Relaxed structures from a DFT study of vanadium on Hf's site in free-standing monolayer 1T-HfSe2

They can include metastable forms and reference structures, such as a clean host or a free molecule. Learned potentials proposed many of the starting structures, and made any amorphous part.

A slab (Hf63Se128V, charge -2, net moment 3 μB), relaxed in r2SCAN+rVV10:
192
Lattice="30.0381 0 0 -15.019 26.0137 0 0 0 19" pbc="T T F"
Se 1.846 1.066 7.91
Se 5.614 1.071 7.922
Se 9.382 1.076 7.929
Se 13.145 1.078 7.941
Se 28.182 1.065 7.923
Se -0.005 4.323 7.928
Se 3.734 4.327 7.923
Se 7.504 4.333 7.916
Se 11.265 4.333 7.928
Se 15.024 4.333 7.941
Se 18.78 4.331 7.948
Se 22.534 4.329 7.944
Se 26.297 4.324 7.942
Se -1.871 7.577 7.945
Se 1.864 7.579 7.939
Se 5.623 7.587 7.929
Se 9.385 7.589 7.929
Se 13.144 7.588 7.937
Se 16.9 7.587 7.943
Se 20.655 7.584 7.944
Se 24.412 7.582 7.944
Se -3.751 10.835 7.944
Se -0.001 10.835 7.947
Se 3.749 10.84 7.943
Se 7.506 10.844 7.941
Se 11.264 10.844 7.94
Se 15.02 10.842 7.943
Se 18.776 10.84 7.943
Se 22.532 10.838 7.944
Se -5.63 14.091 7.944
Se -1.876 14.09 7.948
Se 13.14 14.098 7.947
Se 16.896 14.096 7.943
Se 20.652 14.094 7.943
Se -7.511 17.348 7.943
Se -3.755 17.343 7.948
Se 15.016 17.35 7.942
Se 18.772 17.35 7.943
Se -9.392 20.605 7.943
Se -5.636 20.595 7.946
Se 16.894 20.612 7.941
Se -11.277 23.848 7.927
Se -7.523 23.839 7.938
Se -3.757 23.841 7.942
Se 15.014 23.874 7.922
Se 16.904 1.078 7.954
Se 20.66 1.076 7.96
Se 24.42 1.07 7.954
Se 1.878 14.093 7.953
Se 5.631 14.098 7.955
Se 9.385 14.1 7.954
Se 0.003 17.344 7.956
Se 3.759 17.347 7.965
Se 7.51 17.353 7.967
Se 11.261 17.354 7.959
Se -1.875 20.594 7.953
Se 1.883 20.595 7.965
Se 5.639 20.598 7.975
Se 9.389 20.609 7.973
Se 13.136 20.613 7.953
Se 0.005 23.841 7.955
Se 3.764 23.842 7.967
Se 7.523 23.84 7.973
Se 11.269 23.849 7.953
V 0 0 9.499
Hf 3.623 0 9.487
Hf 7.446 0 9.484
Hf 11.237 0 9.491
Hf 15.019 0 9.505
Hf 18.801 0 9.517
Hf 22.592 0 9.52
Hf 26.415 0 9.512
Hf -1.812 3.138 9.499
Hf 1.812 3.138 9.488
Hf 5.585 3.224 9.455
Hf 9.36 3.239 9.474
Hf 13.133 3.245 9.488
Hf 16.905 3.246 9.5
Hf 20.678 3.239 9.504
Hf 24.453 3.224 9.484
Hf -3.723 6.449 9.5
Hf 0 6.449 9.516
Hf 3.723 6.449 9.484
Hf 7.485 6.486 9.474
Hf 11.252 6.496 9.483
Hf 15.019 6.5 9.493
Hf 18.786 6.496 9.499
Hf 22.553 6.487 9.496
Hf -5.619 9.732 9.499
Hf -1.875 9.725 9.504
Hf 1.875 9.725 9.501
Hf 5.619 9.732 9.491
Hf 9.377 9.75 9.487
Hf 13.139 9.757 9.493
Hf 16.899 9.757 9.497
Hf 20.661 9.751 9.496
Hf -7.51 13.007 9.498
Hf -3.756 12.996 9.503
Hf 0 12.992 9.505
Hf 3.756 12.996 9.508
Hf 7.51 13.007 9.505
Hf 11.263 13.017 9.499
Hf 15.019 13.021 9.498
Hf 18.775 13.018 9.495
Hf -9.4 16.282 9.498
Hf -5.642 16.263 9.503
Hf -1.88 16.257 9.506
Hf 1.88 16.257 9.515
Hf 5.642 16.263 9.522
Hf 9.4 16.282 9.516
Hf 13.144 16.288 9.502
Hf 16.894 16.288 9.494
Hf -7.534 19.527 9.503
Hf -3.767 19.517 9.504
Hf 0 19.514 9.515
Hf 3.767 19.517 9.526
Hf 7.534 19.527 9.534
Hf -11.296 19.565 9.498
Hf 11.296 19.565 9.519
Hf 15.019 19.565 9.483
Hf -9.435 22.789 9.515
Hf -5.659 22.775 9.5
Hf -1.886 22.768 9.508
Hf 1.886 22.768 9.522
Hf 5.659 22.775 9.534
Hf 9.434 22.789 9.549
Hf -13.207 22.875 9.498
Hf 13.207 22.876 9.512
Se 3.748 2.164 11.049
Se 7.495 2.173 11.032
Se 11.254 2.172 11.041
Se 1.881 5.4 11.048
Se 5.629 5.404 11.032
Se 9.379 5.415 11.033
Se 13.136 5.419 11.044
Se 3.756 8.659 11.046
Se 7.508 8.66 11.042
Se 11.261 8.667 11.044
Se -9.402 24.943 11.047
Se -5.643 24.937 11.045
Se 0.005 2.139 11.076
Se 15.014 2.172 11.054
Se 18.778 2.174 11.065
Se 22.544 2.176 11.065
Se 26.297 2.166 11.072
Se -1.875 5.401 11.057
Se 16.896 5.421 11.054
Se 20.657 5.42 11.056
Se 24.412 5.409 11.055
Se -3.754 8.663 11.055
Se 0.001 8.663 11.058
Se 15.018 8.671 11.051
Se 18.775 8.672 11.054
Se 22.53 8.667 11.055
Se -5.634 11.92 11.054
Se -1.878 11.917 11.057
Se 1.877 11.915 11.058
Se 5.633 11.913 11.055
Se 9.389 11.917 11.054
Se 13.142 11.922 11.053
Se 16.897 11.925 11.053
Se 20.65 11.923 11.053
Se -7.514 15.175 11.053
Se -3.758 15.173 11.057
Se -0.003 15.17 11.062
Se 3.754 15.169 11.068
Se 7.514 15.17 11.068
Se 11.272 15.175 11.064
Se 15.022 15.179 11.055
Se 18.771 15.179 11.053
Se -9.394 18.431 11.053
Se -5.638 18.428 11.056
Se -1.883 18.426 11.061
Se 1.874 18.425 11.072
Se 5.635 18.425 11.08
Se 9.397 18.428 11.077
Se 13.156 18.435 11.063
Se 16.89 18.437 11.053
Se -11.279 21.689 11.056
Se -7.516 21.683 11.057
Se -3.762 21.681 11.057
Se -0.005 21.68 11.068
Se 3.755 21.681 11.081
Se 7.517 21.682 11.09
Se 11.287 21.688 11.079
Se 15.025 21.69 11.071
Se -13.164 24.948 11.076
Se -1.885 24.935 11.055
Se 1.875 24.936 11.068
Se 5.638 24.938 11.078
Se 9.406 24.944 11.08
Se 13.174 24.948 11.089
